Relaxed surfaces of In2BiSe (I41/amd)

Miller indices refer to the conventional cell with roughly a = 6.1 Å, c = 12.2 Å. A slab's termination, or an adsorbate's site, needn't be the most stable one. Unless it was free, the lattice is the bulk crystal's, which may come from another functional.

A (100) slab (6 Bi, 12 In and 6 Se atoms), relaxed in RPBE with the first 8 atoms held:
24
Lattice="6.2536 0 0 0 12.2634 0 0 0 20.7136" pbc="T T F"
Bi 4.69 1.533 10.357
In 1.563 1.702 10.357
Se 1.563 4.599 10.357
In 4.69 4.768 10.357
In 1.563 7.496 10.357
Se 4.69 7.665 10.357
In 4.69 10.561 10.357
Bi 1.563 10.73 10.357
Se 1.563 1.427 7.112
Se 4.69 10.836 7.112
In 4.69 1.4 7.295
Bi 4.69 4.627 7.268
Bi 1.563 7.636 7.268
In 1.563 10.863 7.295
In 1.563 4.29 7.41
In 4.69 7.973 7.41
In 1.563 4.29 13.304
In 4.69 7.973 13.304
In 4.69 1.4 13.418
Bi 4.69 4.627 13.446
Bi 1.563 7.636 13.446
In 1.563 10.863 13.418
Se 1.563 1.427 13.602
Se 4.69 10.836 13.602

A (100) slab with N added as an adsorbate (6 Bi, 12 In, 1 N and 6 Se atoms), relaxed in RPBE with the first 16 atoms held:
25
Lattice="6.2536 0 0 0 12.2634 0 0 0 20.7136" pbc="T T F"
Se 1.563 1.427 5.862
Se 4.69 10.836 5.862
In 4.69 1.4 6.045
Bi 4.69 4.627 6.018
Bi 1.563 7.636 6.018
In 1.563 10.863 6.045
In 1.563 4.29 6.16
In 4.69 7.973 6.16
Bi 4.69 1.533 9.107
In 1.563 1.702 9.107
Se 1.563 4.599 9.107
In 4.69 4.768 9.107
In 1.563 7.496 9.107
Se 4.69 7.665 9.107
In 4.69 10.561 9.107
Bi 1.563 10.73 9.107
In 1.813 4.256 12.043
In 4.813 1.657 12.103
In 1.703 11.256 12.113
Bi 4.95 4.699 12.198
Bi 1.235 7.7 12.252
In 4.7 9.16 12.293
N 2.606 9.355 12.663
Se 2.259 1.509 12.854
Se 5.561 11.571 13.309

A (100) slab with N added as an adsorbate (6 Bi, 12 In, 1 N and 6 Se atoms), relaxed in RPBE with the first 16 atoms held:
25
Lattice="6.2536 0 0 0 12.2634 0 0 0 20.7136" pbc="T T F"
Se 1.563 1.427 5.862
Se 4.69 10.836 5.862
In 4.69 1.4 6.045
Bi 4.69 4.627 6.018
Bi 1.563 7.636 6.018
In 1.563 10.863 6.045
In 1.563 4.29 6.16
In 4.69 7.973 6.16
Bi 4.69 1.533 9.107
In 1.563 1.702 9.107
Se 1.563 4.599 9.107
In 4.69 4.768 9.107
In 1.563 7.496 9.107
Se 4.69 7.665 9.107
In 4.69 10.561 9.107
Bi 1.563 10.73 9.107
In 5.245 8.384 11.933
In 1.199 4.258 12.012
Bi 4.378 4.638 12.129
In 4.922 1.184 12.177
Bi 1.907 7.343 12.243
In 1.75 10.893 12.246
Se 1.433 1.552 12.535
N 4.021 6.759 12.627
Se 4.541 10.845 12.903

A (100) slab (6 Bi, 12 In and 6 Se atoms), relaxed in RPBE with the first 16 atoms held:
24
Lattice="6.2536 0 0 0 12.2634 0 0 0 20.7136" pbc="T T F"
Se 1.563 1.427 5.862
Se 4.69 10.836 5.862
In 4.69 1.4 6.045
Bi 4.69 4.627 6.018
Bi 1.563 7.636 6.018
In 1.563 10.863 6.045
In 1.563 4.29 6.16
In 4.69 7.973 6.16
Bi 4.69 1.533 9.107
In 1.563 1.702 9.107
Se 1.563 4.599 9.107
In 4.69 4.768 9.107
In 1.563 7.496 9.107
Se 4.69 7.665 9.107
In 4.69 10.561 9.107
Bi 1.563 10.73 9.107
In 4.369 1.371 12.128
In 1.568 4.32 12.089
In 4.688 7.94 12.079
In 1.233 10.887 12.127
Bi 4.699 4.591 12.184
Bi 1.566 7.673 12.185
Se 1.612 1.403 12.469
Se 4.739 10.856 12.487

A (100) slab with H added as an adsorbate (6 Bi, 1 H, 12 In and 6 Se atoms), relaxed in RPBE with the first 16 atoms held:
25
Lattice="6.2536 0 0 0 12.2634 0 0 0 20.7136" pbc="T T F"
Se 1.563 1.427 5.862
Se 4.69 10.836 5.862
In 4.69 1.4 6.045
Bi 4.69 4.627 6.018
Bi 1.563 7.636 6.018
In 1.563 10.863 6.045
In 1.563 4.29 6.16
In 4.69 7.973 6.16
Bi 4.69 1.533 9.107
In 1.563 1.702 9.107
Se 1.563 4.599 9.107
In 4.69 4.768 9.107
In 1.563 7.496 9.107
Se 4.69 7.665 9.107
In 4.69 10.561 9.107
Bi 1.563 10.73 9.107
In 1.563 4.296 12.018
In 4.69 7.862 12.038
In 4.69 1.281 12.187
In 1.563 10.558 12.167
Bi 4.69 4.568 12.252
Bi 1.563 7.449 12.275
Se 4.69 10.691 12.418
Se 1.563 1.163 12.756
H 1.563 1.249 14.242

A (100) slab with H added as an adsorbate (6 Bi, 1 H, 12 In and 6 Se atoms), relaxed in RPBE with the first 16 atoms held:
25
Lattice="6.2536 0 0 0 12.2634 0 0 0 20.7136" pbc="T T F"
Se 1.563 1.427 5.862
Se 4.69 10.836 5.862
In 4.69 1.4 6.045
Bi 4.69 4.627 6.018
Bi 1.563 7.636 6.018
In 1.563 10.863 6.045
In 1.563 4.29 6.16
In 4.69 7.973 6.16
Bi 4.69 1.533 9.107
In 1.563 1.702 9.107
Se 1.563 4.599 9.107
In 4.69 4.768 9.107
In 1.563 7.496 9.107
Se 4.69 7.665 9.107
In 4.69 10.561 9.107
Bi 1.563 10.73 9.107
In 5.179 0.972 12.057
In 1.423 4.469 12.12
In 4.667 7.585 12.079
In 1.938 10.817 12.083
Bi 1.535 7.701 12.163
Bi 4.549 3.997 12.504
Se 4.589 10.616 12.485
Se 1.434 1.027 12.905
H 4.647 4.495 14.268
